Relaxed crystal structures

ZrNi2Zn (P63/mmc), relaxed in PBEsol:
{"group": "P6_3/mmc", "cell": {"a": 4.052, "c": 7.893}, "sites": [["Zr", "2c", "1/3", "2/3", 0.25], ["Zn", "2a", 0, 0, 0], ["Ni", "4f", "1/3", "2/3", 0.586]]}

ZrNiAl5 (P4/mmm), relaxed in r2SCAN:
{"group": "P4/mmm", "cell": {"a": 4.108, "c": 6.678}, "sites": [["Zr", "1a", 0, 0, 0], ["Ni", "1b", 0, 0, 0.5], ["Al", "1c", 0.5, 0.5, 0], ["Al", "4i", 0, 0.5, 0.3036]]}

ZrNiAl (P-62m), relaxed in PBEsol:
{"group": "P-62m", "cell": {"a": 6.842, "c": 3.457}, "sites": [["Zr", "3g", 0.5914, 0, 0.5], ["Al", "3f", 0.2497, 0, 0], ["Ni", "2c", "1/3", "2/3", 0], ["Ni", "1b", 0, 0, 0.5]]}
